Relaxed structures from a DFT study of interstitial H near the interface of SiO2 on Si(110)

They can include metastable forms and reference structures, such as a clean host or a free molecule. Learned potentials proposed many of the starting structures, and made any amorphous part.

A periodic cell (H7O73Si152, charge -1), relaxed in r2SCAN:
232
Lattice="10.8886 0 0 0 11.5491 0 -0.1241 0.8352 31.0585" pbc="T T T"
H 10.885 10.915 0.172
Si 1.269 0.159 0.482
Si 1.532 4.011 0.547
Si 1.448 7.887 0.634
Si 7.934 2.125 0.659
Si 2.826 5.993 0.68
Si 7.939 6.071 0.661
Si 6.598 0.196 0.83
Si 2.796 2.041 0.762
Si 2.695 9.871 0.753
Si 8.038 9.915 0.807
Si 6.672 4.101 0.863
Si 6.66 8.019 0.886
Si 0.009 4.088 2.427
Si 9.515 2.148 2.471
Si 9.513 6.023 2.456
Si 10.871 7.951 2.514
Si 0.071 0.279 2.586
Si 9.551 9.922 2.608
Si 4.039 6.012 2.699
Si 3.973 9.869 2.716
Si 5.325 0.231 2.769
Si 3.998 2.161 2.762
Si 5.357 4.076 2.775
Si 5.345 7.969 2.795
Si 8.168 2.177 4.456
Si 1.271 4.105 4.469
Si 8.166 6.018 4.455
Si 1.281 7.956 4.51
Si 8.174 9.874 4.534
Si 6.81 0.247 4.57
Si 1.276 0.282 4.598
Si 2.63 2.192 4.631
Si 6.807 4.096 4.59
Si 2.629 6.027 4.559
Si 6.814 7.949 4.602
Si 2.616 9.893 4.604
Si 9.481 2.181 6.427
Si 10.835 4.108 6.423
Si 9.482 6.032 6.421
Si 5.413 0.259 6.472
Si 10.837 0.261 6.514
Si 4.052 2.192 6.496
Si 5.42 4.113 6.492
Si 4.04 6.029 6.458
Si 5.412 7.952 6.496
Si 10.84 7.953 6.456
Si 4.044 9.879 6.479
Si 9.49 9.882 6.482
Si 1.331 0.259 8.415
Si 6.761 0.26 8.398
Si 2.691 2.187 8.409
Si 8.12 2.188 8.356
Si 1.325 4.109 8.35
Si 6.766 4.115 8.412
Si 2.69 6.033 8.384
Si 8.124 6.039 8.357
Si 1.331 7.957 8.378
Si 6.759 7.958 8.423
Si 2.694 9.883 8.412
Si 8.12 9.882 8.394
Si 4.045 2.188 10.331
Si 9.492 2.185 10.275
Si -0.038 4.115 10.275
Si 5.406 4.115 10.332
Si 4.047 6.039 10.311
Si 9.493 6.043 10.273
Si -0.026 7.962 10.309
Si 4.046 9.884 10.344
Si 9.498 9.883 10.305
Si -0.033 11.809 10.327
Si 5.405 11.81 10.321
Si 5.409 7.963 10.353
Si 2.672 2.189 12.24
Si 8.132 2.185 12.197
Si 1.32 4.121 12.203
Si 6.778 4.117 12.243
Si 2.688 6.043 12.226
Si 8.138 6.045 12.2
Si 8.149 9.886 12.23
Si 6.779 11.801 12.229
Si 1.326 7.967 12.252
Si 6.777 7.973 12.277
Si 2.689 9.89 12.275
Si 1.32 11.806 12.255
Si 4.062 2.175 14.133
Si 9.51 2.184 14.098
Si -0.034 4.115 14.125
Si 4.077 6.06 14.129
Si 9.493 6.052 14.115
Si 5.412 11.813 14.144
Si 5.405 4.105 14.16
Si -0.026 7.968 14.189
Si 5.41 7.987 14.212
Si 4.03 9.896 14.224
Si 9.493 9.883 14.164
Si -0.03 11.809 14.181
Si 8.198 2.194 16.025
Si 1.454 4.098 15.954
Si 8.065 6.05 15.978
Si 2.714 6.056 16.023
Si 8.074 9.898 16.044
Si 2.768 2.158 16.078
Si 6.775 4.092 16.071
Si 1.317 11.842 16.122
Si 6.775 11.846 16.055
Si 1.302 7.959 16.151
Si 6.698 7.984 16.195
Si 2.667 9.892 16.18
Si 0.161 4.187 17.846
Si 9.499 5.943 17.788
Si 9.621 2.323 17.921
Si 9.418 9.947 17.94
Si 4.119 2.179 18.024
Si 5.451 4.113 18.036
Si 4.021 5.987 17.964
Si 10.69 7.957 18.001
Si 5.452 11.79 18
Si -0.06 11.816 18.051
Si 5.279 7.936 18.165
Si 3.981 9.973 18.17
O 8.567 2.766 19.115
O 8.57 5.531 19.097
H 3.214 2.177 19.214
O 0.981 4.335 19.287
O 3.057 5.973 19.299
O 8.515 10.04 19.323
O 6.433 11.696 19.322
O 6.366 4.146 19.421
O 0.838 11.606 19.419
O 6.075 7.654 19.602
O 3.118 10.297 19.553
Si 7.961 4.154 19.7
Si 1.882 5.335 20.196
Si 7.439 10.823 20.233
Si 0.269 7.924 20.293
Si 1.756 10.665 20.37
O 1.006 6.556 20.792
O 1.055 9.263 20.765
H 9.827 7.956 20.925
Si 6.096 8.18 21.127
O 6.661 9.697 21.095
O 8.378 4.152 21.235
O 8.141 11.866 21.246
O 2.507 4.507 21.418
O 1.946 11.47 21.747
O 4.61 8.241 21.785
O 6.962 7.202 22.106
O 3.122 2.105 22.34
O 4.982 3.987 22.272
Si 3.39 3.696 22.473
Si 7.747 0.849 22.724
O 6.675 2.05 22.676
Si 8.783 4.635 22.703
O 9.21 6.203 22.789
Si 2.112 0.995 22.946
O 10.012 3.752 23.241
Si 6.13 3.436 23.292
Si 8.099 7.284 23.284
O 0.751 1.721 23.444
Si 4.427 8.362 23.395
O 8.398 8.882 23.424
O 9.08 1.292 23.489
O 7.399 4.412 23.534
O 7.03 11.201 23.505
O 3.172 9.285 23.773
Si 10.235 2.311 23.956
O 2.996 4.088 23.998
O 4.123 6.88 23.989
O 5.798 8.981 24.019
Si 7.219 9.755 24.159
O 2.743 11.796 24.237
O 5.408 3.281 24.736
O 0.823 10.156 24.722
O 7.833 6.858 24.842
Si 2.431 10.305 24.797
H 0.371 9.326 24.884
Si 3.968 3.801 25.277
Si 3.625 6.681 25.526
O 10.082 2.528 25.556
O 2.017 6.897 25.641
O 7.595 9.989 25.706
O 10.294 7.148 25.901
O 9.054 4.879 26.129
O 4.072 5.22 26.055
Si 8.811 6.478 26.088
O 3.365 2.646 26.191
H 6.427 12.224 26.154
O 2.994 10.069 26.299
O 4.381 7.827 26.36
Si 9.452 3.432 26.748
Si 0.811 7.027 26.716
Si 6.76 10.929 26.75
Si 4.117 9.234 27.116
O 5.429 10.135 27.151
O 1.449 1.288 27.354
O 8.126 2.791 27.433
O 8.139 7.049 27.439
Si 2.708 2.271 27.61
O 1.032 8.346 27.603
O 0.834 5.794 27.724
O 10.508 3.565 27.963
O 7.616 11.128 28.087
O 2.235 3.664 28.299
O 9.748 9.538 28.424
O 3.805 1.488 28.512
O 9.987 12.136 28.472
Si 0.838 4.429 28.574
O 3.81 8.804 28.647
Si 0.709 12.181 28.645
O 7.439 4.95 28.726
Si 7.458 3.349 28.808
Si 7.424 6.548 28.801
Si 0.416 9.245 28.788
O 1.22 10.648 28.812
O 5.921 2.889 28.909
O 5.899 7.1 28.871
Si 8.995 10.91 28.858
Si 4.776 2.047 29.679
Si 4.743 7.934 29.658
O 1.169 1.533 29.901
O 8.312 2.89 30.12
O 0.62 4.772 30.134
O 8.282 7.002 30.11
O 0.518 8.559 30.245
O 8.693 10.808 30.426
O 5.521 0.884 30.525
O 3.769 6.921 30.461
O 3.904 2.953 30.688
O 5.499 8.954 30.654
H 3.537 10.705 30.686
H 5.598 4.967 30.78

A periodic cell (H7O73Si152, charge -1), relaxed in r2SCAN:
232
Lattice="10.8886 0 0 0 11.5491 0 -0.1241 0.8352 31.0585" pbc="T T T"
Si 1.488 0.342 0.576
Si 1.445 4.107 0.577
Si 8.078 10.072 0.644
Si 2.875 2.255 0.749
Si 2.84 6.032 0.741
Si 7.97 6.18 0.676
Si 1.478 7.934 0.688
Si 2.763 9.918 0.717
Si 6.694 8.157 0.82
Si 8.213 2.47 0.887
Si 6.709 4.237 0.975
Si 5.657 0.286 2.459
Si 0.035 0.351 2.515
Si 0.034 4.188 2.523
Si 9.532 6.114 2.48
Si 10.861 8.059 2.525
Si 9.483 10.018 2.567
Si 4.162 2.126 2.709
Si 9.567 2.267 2.737
Si 4.082 6.069 2.734
Si 5.379 8.047 2.738
Si 4.113 10.028 2.66
Si 5.376 4.129 2.835
Si 1.337 0.317 4.512
Si 6.781 0.313 4.527
Si 2.713 2.222 4.547
Si 1.364 4.17 4.492
Si 8.185 6.095 4.47
Si 1.319 8.054 4.499
Si 2.711 9.962 4.542
Si 8.178 9.97 4.544
Si 8.177 2.215 4.624
Si 6.845 4.159 4.633
Si 2.665 6.12 4.58
Si 6.832 8.029 4.572
Si -0.003 4.156 6.431
Si 9.528 6.088 6.419
Si -0.007 0.305 6.46
Si 5.443 0.311 6.465
Si 4.074 2.234 6.474
Si 9.529 2.229 6.52
Si 5.435 4.167 6.509
Si 4.074 6.1 6.477
Si -0.01 8.02 6.453
Si 5.448 8.019 6.486
Si 4.073 9.939 6.472
Si 9.517 9.937 6.475
Si 1.361 0.298 8.385
Si 6.784 0.302 8.402
Si 2.715 2.23 8.394
Si 8.148 2.227 8.418
Si 1.355 4.157 8.366
Si 6.791 4.158 8.424
Si 2.717 6.084 8.399
Si 8.158 6.081 8.357
Si 1.353 8.004 8.387
Si 6.794 8.004 8.416
Si 2.722 9.923 8.406
Si 8.151 9.931 8.396
Si -0.01 0.292 10.312
Si 5.428 0.292 10.327
Si 4.066 2.219 10.324
Si 9.515 2.218 10.322
Si -0.016 4.149 10.29
Si 5.428 4.147 10.34
Si 4.071 6.075 10.326
Si 9.512 6.075 10.287
Si -0.008 7.996 10.318
Si 5.438 7.996 10.35
Si 4.07 9.915 10.345
Si 9.518 9.918 10.314
Si 2.69 2.209 12.236
Si 8.147 2.206 12.235
Si 1.339 4.145 12.218
Si 2.705 6.068 12.24
Si 8.153 6.067 12.216
Si 8.165 9.91 12.242
Si 1.339 11.826 12.248
Si 6.792 11.823 12.245
Si 6.792 4.138 12.254
Si 1.34 7.99 12.264
Si 6.793 7.997 12.283
Si 2.709 9.91 12.278
Si 4.071 2.184 14.138
Si 9.523 2.195 14.132
Si -0.022 4.126 14.139
Si 4.085 6.074 14.147
Si 9.504 6.064 14.137
Si 5.412 4.117 14.164
Si -0.017 7.982 14.202
Si 5.423 7.999 14.221
Si 4.041 9.907 14.235
Si 9.501 9.896 14.182
Si -0.016 11.819 14.18
Si 5.424 11.824 14.164
Si 1.457 4.101 15.971
Si 8.074 6.048 16.005
Si 2.711 6.062 16.038
Si 2.769 2.157 16.082
Si 8.208 2.195 16.061
Si 6.783 4.091 16.069
Si 8.083 9.902 16.07
Si 1.319 11.841 16.128
Si 6.782 11.848 16.081
Si 1.299 7.965 16.172
Si 6.708 7.985 16.207
Si 2.673 9.894 16.191
Si 9.496 5.923 17.828
Si 0.167 4.176 17.868
Si 4.119 2.17 18.027
Si 9.625 2.316 17.963
Si 5.448 4.102 18.016
Si 4.021 5.975 17.972
Si 10.68 7.943 18.025
Si 9.41 9.941 17.981
Si 5.459 11.784 18.028
Si -0.056 11.804 18.067
Si 5.282 7.922 18.17
Si 3.992 9.96 18.177
H 3.215 2.185 19.217
O 8.598 2.755 19.185
O 8.593 5.504 19.156
O 0.997 4.314 19.304
O 3.082 5.939 19.324
O 6.362 4.125 19.396
O 8.513 10.045 19.37
O 0.857 11.585 19.423
O 6.427 11.689 19.363
O 6.068 7.627 19.61
O 3.126 10.259 19.564
Si 7.942 4.135 19.738
Si 1.902 5.305 20.218
Si 0.273 7.887 20.312
Si 7.416 10.801 20.281
Si 1.761 10.628 20.372
O 1.028 6.529 20.811
O 1.053 9.234 20.769
H 9.838 7.905 20.963
Si 6.077 8.138 21.14
O 6.625 9.662 21.117
O 8.222 4.134 21.302
O 8.089 11.815 21.342
O 2.516 4.469 21.442
O 4.593 8.174 21.804
O 1.953 11.417 21.756
O 6.951 7.152 22.106
O 3.101 2.053 22.37
O 4.96 3.928 22.368
Si 3.361 3.643 22.516
Si 7.702 0.77 22.831
O 6.62 1.961 22.798
Si 8.701 4.556 22.766
O 9.16 6.116 22.851
Si 2.089 0.936 22.958
O 9.948 3.651 23.215
Si 8.067 7.232 23.301
O 0.715 1.65 23.43
Si 6.073 3.348 23.41
Si 4.401 8.278 23.414
O 8.377 8.828 23.437
O 9.04 1.206 23.595
O 6.994 11.122 23.624
O 7.354 4.312 23.658
O 3.158 9.219 23.791
Si 10.213 2.241 23.975
O 2.918 4.012 24.036
O 4.062 6.793 23.989
O 5.779 8.872 24.048
Si 7.193 9.653 24.221
O 2.692 11.728 24.259
O 0.766 10.07 24.659
O 5.297 3.166 24.829
H 0.297 9.253 24.843
Si 2.369 10.227 24.79
O 7.781 6.84 24.868
Si 3.852 3.71 25.339
Si 3.544 6.591 25.52
O 10.139 2.513 25.574
O 1.928 6.773 25.623
O 7.59 9.812 25.776
O 9.162 4.884 26.005
O 10.222 7.241 25.96
O 3.985 5.142 26.09
Si 8.785 6.452 26.09
O 3.154 2.594 26.253
O 4.289 7.753 26.343
O 2.865 9.977 26.315
H 6.769 12.122 26.5
Si 9.377 3.429 26.68
Si 0.753 6.975 26.719
Si 6.793 10.711 26.883
O 5.302 10.149 26.979
O 7.92 2.853 27.098
Si 4.044 9.17 27.084
O 1.208 1.252 27.505
O 8.059 6.809 27.477
Si 2.471 2.236 27.664
O 0.623 5.721 27.695
O 1.172 8.215 27.656
O 10.248 3.534 28.055
O 7.495 10.511 28.324
O 9.808 11.835 28.334
O 1.98 3.61 28.36
O 9.812 9.226 28.395
O 5.557 3.032 28.492
Si 7.183 3.131 28.526
O 3.512 1.476 28.643
Si 0.606 4.413 28.621
O 3.865 8.743 28.632
Si 0.478 12.033 28.727
Si 0.483 9.088 28.819
O 7.482 4.692 28.898
Si 7.396 6.311 28.867
O 5.871 6.892 28.925
Si 8.993 10.536 28.884
O 1.155 10.562 28.872
O 7.673 1.983 29.549
Si 4.608 2.244 29.557
Si 4.768 7.849 29.653
O 0.613 1.268 30.143
O 8.272 6.889 30.116
O 0.5 4.822 30.18
O 0.606 8.454 30.291
O 5.461 1.227 30.47
O 3.819 3.251 30.546
O 3.747 6.923 30.498
O 9.035 10.511 30.491
O 5.541 8.915 30.583
H 3.555 10.751 30.608
H 9.097 3.716 30.926
H 5.69 4.967 30.854
Si 7.018 1.428 31.052

A periodic cell (H7O73Si152, charge +1), relaxed in HSE06:
232
Lattice="10.8886 0 0 0 11.5491 0 -0.1241 0.8352 31.0585" pbc="T T T"
Si 1.515 4.098 0.548
Si 1.499 0.319 0.652
Si 2.861 6.048 0.692
Si 7.977 6.097 0.652
Si 1.433 7.902 0.683
Si 2.722 9.87 0.725
Si 7.899 2.148 0.787
Si 2.897 2.207 0.803
Si 6.679 4.149 0.846
Si 8.067 9.912 0.823
Si 6.609 0.179 0.865
Si 6.672 8.028 0.875
Si 0.019 0.28 2.526
Si 9.537 2.199 2.508
Si 0.035 4.13 2.452
Si 9.519 6.044 2.472
Si 0 7.956 2.565
Si 9.54 9.899 2.635
Si 4.07 6.035 2.706
Si 3.988 9.882 2.712
Si 5.338 0.25 2.798
Si 4.053 2.21 2.811
Si 5.411 4.114 2.794
Si 5.376 7.991 2.793
Si 1.301 0.278 4.533
Si 8.175 2.193 4.492
Si 1.29 4.126 4.493
Si 8.189 6.043 4.473
Si 1.303 7.959 4.543
Si 6.819 0.262 4.599
Si 2.637 2.206 4.638
Si 6.838 4.124 4.613
Si 2.66 6.039 4.57
Si 6.825 7.967 4.613
Si 2.639 9.893 4.6
Si 8.181 9.893 4.571
Si 9.506 2.193 6.443
Si 10.85 4.126 6.438
Si 9.499 6.049 6.439
Si 5.422 0.272 6.496
Si 10.855 0.27 6.471
Si 4.06 2.201 6.507
Si 5.431 4.121 6.5
Si 4.06 6.04 6.471
Si 5.425 7.966 6.504
Si 10.859 7.964 6.481
Si 4.058 9.894 6.485
Si 9.51 9.892 6.5
Si 1.348 0.269 8.387
Si 6.776 0.269 8.413
Si 2.701 2.198 8.415
Si 8.133 2.195 8.365
Si 1.34 4.122 8.361
Si 6.779 4.121 8.416
Si 2.705 6.043 8.393
Si 8.132 6.049 8.365
Si 1.348 7.967 8.395
Si 6.772 7.97 8.429
Si 2.707 9.893 8.414
Si 8.133 9.892 8.407
Si 4.058 2.196 10.333
Si 9.507 2.193 10.279
Si -0.029 4.125 10.28
Si 5.417 4.121 10.331
Si 4.061 6.047 10.317
Si 9.504 6.051 10.279
Si -0.016 7.97 10.318
Si 4.059 9.893 10.345
Si 9.511 9.891 10.312
Si -0.023 11.816 10.305
Si 5.415 11.818 10.33
Si 5.419 7.972 10.354
Si 2.677 2.194 12.233
Si 8.141 2.191 12.197
Si 1.331 4.129 12.204
Si 6.79 4.123 12.236
Si 2.696 6.05 12.228
Si 8.146 6.052 12.202
Si 8.158 9.892 12.234
Si 1.332 11.811 12.235
Si 6.791 11.807 12.234
Si 1.337 7.974 12.255
Si 6.788 7.98 12.275
Si 2.698 9.896 12.271
Si 4.072 2.179 14.118
Si 9.523 2.188 14.093
Si -0.027 4.12 14.122
Si 5.41 4.11 14.143
Si 4.085 6.066 14.128
Si 9.503 6.058 14.115
Si 5.419 11.818 14.144
Si -0.02 7.973 14.186
Si 5.418 7.992 14.204
Si 4.04 9.9 14.218
Si 9.5 9.887 14.167
Si -0.023 11.811 14.16
Si 1.465 4.102 15.944
Si 8.209 2.195 16.019
Si 6.79 4.09 16.038
Si 2.717 6.064 16.021
Si 8.071 6.051 15.974
Si 8.076 9.902 16.045
Si 2.774 2.16 16.056
Si 1.303 7.965 16.149
Si 1.328 11.845 16.095
Si 6.782 11.85 16.053
Si 6.704 7.986 16.186
Si 2.669 9.896 16.166
Si 0.175 4.192 17.839
Si 9.502 5.936 17.789
Si 9.639 2.329 17.913
Si 9.417 9.964 17.945
Si 4.126 2.179 17.996
Si 5.463 4.102 17.989
Si 4.037 5.973 17.955
Si 10.676 7.962 17.991
Si -0.047 11.821 18.025
Si 5.455 11.791 17.998
Si 5.277 7.936 18.15
Si 3.983 9.973 18.155
O 8.607 2.759 19.127
O 8.594 5.509 19.104
H 3.221 2.196 19.182
O 0.995 4.337 19.277
O 3.109 5.91 19.308
O 8.541 10.102 19.341
O 6.425 11.701 19.326
O 6.379 4.122 19.367
O 0.853 11.609 19.389
O 3.114 10.279 19.538
O 6.082 7.675 19.583
Si 7.961 4.136 19.687
Si 1.905 5.319 20.191
Si 7.436 10.846 20.244
Si 0.283 7.912 20.272
Si 1.751 10.657 20.341
O 1.053 6.565 20.764
O 1.038 9.268 20.753
H 9.852 7.917 20.928
Si 6.115 8.185 21.107
O 6.674 9.7 21.093
O 8.287 4.133 21.246
O 8.093 11.882 21.299
O 2.483 4.495 21.444
O 1.917 11.445 21.737
O 4.64 8.22 21.789
O 6.989 7.21 22.082
O 4.938 3.955 22.344
O 3.075 2.087 22.363
Si 3.343 3.674 22.502
Si 8.716 4.598 22.704
Si 7.698 0.821 22.786
O 6.61 2.002 22.785
O 9.183 6.153 22.801
Si 2.065 0.968 22.932
O 9.945 3.71 23.235
Si 8.102 7.268 23.269
O 0.689 1.674 23.418
Si 6.076 3.404 23.364
Si 4.459 8.336 23.39
O 8.43 8.859 23.446
O 9.021 1.262 23.583
O 7.355 4.374 23.575
O 7.016 11.152 23.565
O 3.239 9.304 23.759
Si 10.199 2.287 23.953
O 2.932 4.044 24.036
O 4.106 6.873 24.004
O 5.838 8.902 24.041
H 0.387 9.604 23.975
Si 7.237 9.703 24.189
O 2.645 11.761 24.244
O 5.341 3.262 24.814
O 7.824 6.844 24.833
O 0.831 9.858 24.783
Si 2.401 10.246 24.768
Si 3.895 3.795 25.317
Si 3.603 6.689 25.532
O 10.135 2.547 25.57
O 2.003 6.923 25.656
O 7.605 9.928 25.747
O 10.272 7.149 25.933
O 9.047 4.886 26.147
O 4.014 5.222 26.079
Si 8.799 6.487 26.072
O 3.254 2.685 26.291
O 2.899 10.046 26.3
H 6.641 12.248 26.255
O 4.356 7.83 26.38
Si 9.481 3.454 26.726
Si 0.795 7.054 26.71
Si 6.775 10.884 26.766
O 5.338 10.236 27.006
Si 4.08 9.261 27.074
O 8.137 2.798 27.408
O 8.108 7.034 27.428
O 1.387 1.311 27.624
Si 2.657 2.299 27.722
O 0.835 5.776 27.688
O 1.017 8.308 27.693
O 10.451 3.584 28.032
O 7.506 10.915 28.209
O 9.871 12.064 28.413
O 2.171 3.648 28.478
O 9.699 9.446 28.514
O 3.77 1.526 28.615
Si 0.793 4.48 28.608
O 3.854 8.879 28.636
Si 7.425 3.393 28.709
O 7.429 4.965 28.778
Si 7.42 6.582 28.8
Si 0.56 12.121 28.788
O 5.899 7.114 28.891
Si 0.37 9.18 28.863
Si 8.935 10.814 28.893
O 5.963 2.851 28.951
O 1.119 10.618 28.953
Si 4.748 7.981 29.644
Si 4.789 2.059 29.736
H 9.245 2.508 29.873
O 8.375 2.89 30.081
O 8.298 7.013 30.1
O 0.633 1.342 30.221
O 0.548 4.831 30.169
O 0.479 8.512 30.326
O 3.759 6.983 30.448
O 8.816 10.907 30.496
O 5.517 0.894 30.577
H 3.534 10.718 30.638
O 3.988 3.037 30.73
O 5.512 8.979 30.655
H 5.603 4.983 30.771

A periodic cell (H7O73Si152, charge +1), relaxed in HSE06:
232
Lattice="10.8886 0 0 0 11.5491 0 -0.1241 0.8352 31.0585" pbc="T T T"
Si 1.804 0.31 0.349
Si 1.494 4.106 0.52
Si 7.9 2.163 0.636
Si 7.96 6.085 0.639
Si 2.984 2.296 0.741
Si 2.854 6.044 0.687
Si 1.407 7.883 0.665
Si 2.786 9.783 0.706
Si 6.678 8.03 0.849
Si 8.038 9.94 0.777
Si 6.599 0.222 0.854
Si 6.668 4.148 0.865
H 0.69 0.378 1.517
Si 0.024 4.117 2.445
Si 9.428 2.255 2.479
Si 9.504 6.036 2.457
Si 10.877 7.946 2.563
Si 9.455 9.838 2.639
Si 4.054 6.043 2.709
Si 3.994 9.884 2.725
Si 5.341 0.249 2.792
Si 10.655 0.291 2.845
Si 4.055 2.207 2.801
Si 5.395 4.128 2.798
Si 5.379 7.99 2.778
Si 8.141 2.207 4.506
Si 1.269 4.134 4.488
Si 8.179 6.04 4.471
Si 1.278 7.956 4.548
Si 1.31 0.279 4.619
Si 6.795 0.267 4.609
Si 2.626 2.224 4.624
Si 6.806 4.137 4.629
Si 2.643 6.044 4.569
Si 6.796 7.95 4.621
Si 2.625 9.877 4.603
Si 8.135 9.882 4.6
Si 9.483 2.201 6.449
Si 10.835 4.128 6.441
Si 9.479 6.048 6.441
Si 5.402 0.274 6.503
Si 10.825 0.273 6.524
Si 4.042 2.203 6.505
Si 5.408 4.127 6.515
Si 4.031 6.04 6.48
Si 5.402 7.959 6.513
Si 10.839 7.962 6.488
Si 4.042 9.892 6.492
Si 9.489 9.887 6.512
Si 1.335 0.27 8.419
Si 6.758 0.271 8.419
Si 2.684 2.201 8.418
Si 8.115 2.198 8.374
Si 1.321 4.122 8.367
Si 6.76 4.123 8.427
Si 2.684 6.043 8.403
Si 8.115 6.048 8.369
Si 1.329 7.968 8.402
Si 6.753 7.967 8.435
Si 2.69 9.891 8.422
Si 8.111 9.892 8.417
Si 4.043 2.197 10.335
Si 9.489 2.194 10.287
Si 5.401 4.122 10.342
Si 10.843 4.124 10.286
Si 4.045 6.047 10.324
Si 9.488 6.051 10.282
Si -0.034 7.97 10.325
Si 9.494 9.89 10.32
Si -0.042 11.817 10.327
Si 5.4 11.819 10.336
Si 5.404 7.97 10.361
Si 4.046 9.892 10.351
Si 2.664 2.195 12.236
Si 8.125 2.192 12.204
Si 1.318 4.129 12.209
Si 6.776 4.124 12.245
Si 2.682 6.05 12.235
Si 8.132 6.051 12.204
Si 8.143 9.892 12.24
Si 1.319 11.811 12.249
Si 6.777 11.807 12.238
Si 1.324 7.973 12.259
Si 6.774 7.979 12.28
Si 2.684 9.895 12.275
Si 4.06 2.179 14.121
Si 9.511 2.188 14.096
Si -0.039 4.12 14.127
Si 4.073 6.065 14.133
Si 9.492 6.057 14.114
Si 5.406 11.817 14.147
Si 5.398 4.11 14.153
Si -0.031 7.972 14.19
Si 5.405 7.99 14.209
Si 4.028 9.899 14.221
Si 9.489 9.886 14.169
Si -0.036 11.811 14.17
Si 1.455 4.102 15.948
Si 8.198 2.194 16.021
Si 6.781 4.09 16.047
Si 2.707 6.062 16.027
Si 8.062 6.051 15.971
Si 8.064 9.901 16.044
Si 2.764 2.16 16.06
Si 1.319 11.845 16.101
Si 6.772 11.849 16.053
Si 1.294 7.963 16.15
Si 6.695 7.984 16.188
Si 2.659 9.894 16.168
Si 0.168 4.191 17.846
Si 9.496 5.936 17.783
Si 9.63 2.328 17.913
Si 9.411 9.961 17.94
Si 4.117 2.178 17.999
Si 5.455 4.102 18.001
Si 4.028 5.973 17.962
Si 10.671 7.96 17.991
Si -0.057 11.82 18.029
Si 5.445 11.789 17.996
Si 5.271 7.934 18.154
Si 3.975 9.969 18.155
O 8.587 2.761 19.115
O 8.572 5.513 19.085
H 3.209 2.19 19.183
O 0.989 4.335 19.282
O 3.097 5.915 19.311
O 8.53 10.09 19.33
O 6.42 11.697 19.317
O 6.368 4.123 19.38
O 0.843 11.607 19.391
O 3.102 10.276 19.534
O 6.08 7.673 19.581
Si 7.955 4.141 19.684
Si 1.897 5.319 20.2
Si 7.431 10.842 20.235
Si 0.274 7.912 20.276
Si 1.744 10.656 20.344
O 1.04 6.564 20.767
O 1.029 9.268 20.754
H 9.837 7.919 20.921
Si 6.113 8.186 21.107
O 6.668 9.701 21.087
O 8.321 4.144 21.231
O 8.097 11.88 21.278
O 2.482 4.5 21.451
O 1.919 11.447 21.734
O 4.635 8.227 21.779
O 6.987 7.214 22.082
O 3.086 2.087 22.344
O 4.945 3.96 22.326
Si 3.353 3.673 22.5
Si 8.738 4.612 22.695
Si 7.71 0.829 22.765
O 6.627 2.015 22.753
O 9.191 6.171 22.794
Si 2.075 0.975 22.925
O 9.964 3.722 23.225
Si 6.094 3.414 23.339
Si 8.1 7.273 23.274
O 0.705 1.686 23.412
Si 4.455 8.345 23.382
O 8.422 8.865 23.449
O 9.042 1.267 23.538
O 7.367 4.389 23.546
O 7.027 11.167 23.553
O 3.223 9.3 23.748
Si 10.208 2.294 23.942
O 2.955 4.029 24.039
O 4.116 6.876 23.987
O 5.827 8.927 24.03
H 0.377 9.623 23.983
Si 7.232 9.718 24.187
O 2.664 11.767 24.233
O 5.376 3.273 24.793
O 7.816 6.842 24.83
O 0.828 9.891 24.783
Si 2.403 10.255 24.761
Si 3.936 3.798 25.313
Si 3.608 6.69 25.514
O 10.118 2.532 25.551
O 2.006 6.92 25.622
O 7.594 9.945 25.746
O 10.269 7.111 25.915
O 9.023 4.86 26.119
O 4.032 5.23 26.066
Si 8.789 6.458 26.067
H 6.619 0.708 26.266
O 3.338 2.68 26.301
O 2.909 10.054 26.29
O 4.356 7.836 26.36
Si 9.462 3.431 26.72
Si 0.798 7.031 26.679
Si 6.77 10.895 26.776
O 5.341 10.231 27.032
Si 4.081 9.259 27.067
O 8.155 2.771 27.425
O 8.113 7.013 27.427
O 1.42 1.284 27.485
Si 2.671 2.286 27.694
O 0.884 5.774 27.675
O 1.003 8.294 27.656
O 10.485 3.588 27.969
O 7.51 10.924 28.216
O 9.904 12.03 28.343
O 2.171 3.621 28.461
O 9.69 9.438 28.517
Si 0.798 4.466 28.575
O 3.842 8.858 28.626
Si 0.593 12.091 28.643
O 3.714 1.509 28.668
O 7.384 4.928 28.737
O 5.964 2.795 28.843
Si 7.478 3.334 28.778
Si 7.406 6.526 28.782
Si 0.366 9.168 28.822
O 5.89 7.095 28.875
O 1.145 10.592 28.873
Si 8.949 10.827 28.88
Si 4.745 7.959 29.624
Si 4.813 2.09 29.695
O 0.808 1.331 30.06
O 8.305 2.903 30.122
O 0.564 4.841 30.138
O 8.277 6.972 30.092
O 0.486 8.518 30.298
O 3.743 6.981 30.446
O 8.844 10.922 30.49
O 5.456 0.921 30.605
O 5.504 8.958 30.642
H 3.619 10.583 30.639
O 4.067 3.146 30.677
H 5.591 5.058 30.793
